Relaxed surfaces of Ba4RuO6 (R-3c)

Miller indices refer to the conventional cell with roughly a = 10.5 Å, c = 12.6 Å. A slab's termination, or an adsorbate's site, needn't be the most stable one. Unless it was free, the lattice is the bulk crystal's, which may come from another functional.

A (11-20) slab with NH3 added as an adsorbate (Ba16H3NO24Ru4), relaxed in r2SCAN with the first 26 atoms held:
48
Lattice="7.2622 0 0 -0.0644 10.2472 0 0 0 24.7108" pbc="T T F"
Ba 1.052 0.734 6.878
Ba 2.55 4.384 6.882
O 0.421 6.072 6.936
O 3.115 9.291 6.934
Ba 5.399 7.683 7.267
O 3.105 1.854 7.616
O 0.501 3.261 7.623
O 5.076 5.159 7.919
O 5.725 10.206 7.915
Ba 5.434 2.559 8.239
Ru 3.713 0.003 8.522
Ru 7.15 5.116 8.526
Ba 1.766 7.684 8.456
O 1.882 5.173 9.211
O 1.654 10.196 9.209
O 6.754 6.911 9.511
O 4.041 8.459 9.509
Ba 1.802 2.56 10.044
O 4.232 1.059 10.16
O 6.63 4.063 10.164
Ba 4.419 5.817 10.434
Ba 6.377 9.555 10.433
Ba 0.788 5.816 11.778
Ba 2.746 9.554 11.777
O 0.6 1.06 12.047
O 2.998 4.065 12.051
Ba 5.433 2.577 12.171
O 3.112 6.908 12.691
O 0.399 8.471 12.709
O 5.512 5.191 13.001
O 5.274 10.221 13.002
Ru 0.075 0.02 13.69
Ru 3.518 5.122 13.691
Ba 5.379 7.701 13.73
Ba 1.812 2.557 13.959
O 1.46 5.147 14.276
O 2.06 10.202 14.303
O 6.742 1.862 14.581
O 4.131 3.293 14.602
Ba 1.727 7.653 14.973
Ba 4.671 0.774 15.331
Ba 6.236 4.417 15.334
O 4.029 6.109 15.288
O 6.702 9.332 15.301
H 6.424 8.015 16.572
H 5.306 6.815 16.707
N 6.27 7.068 16.958
H 6.326 7.126 17.968
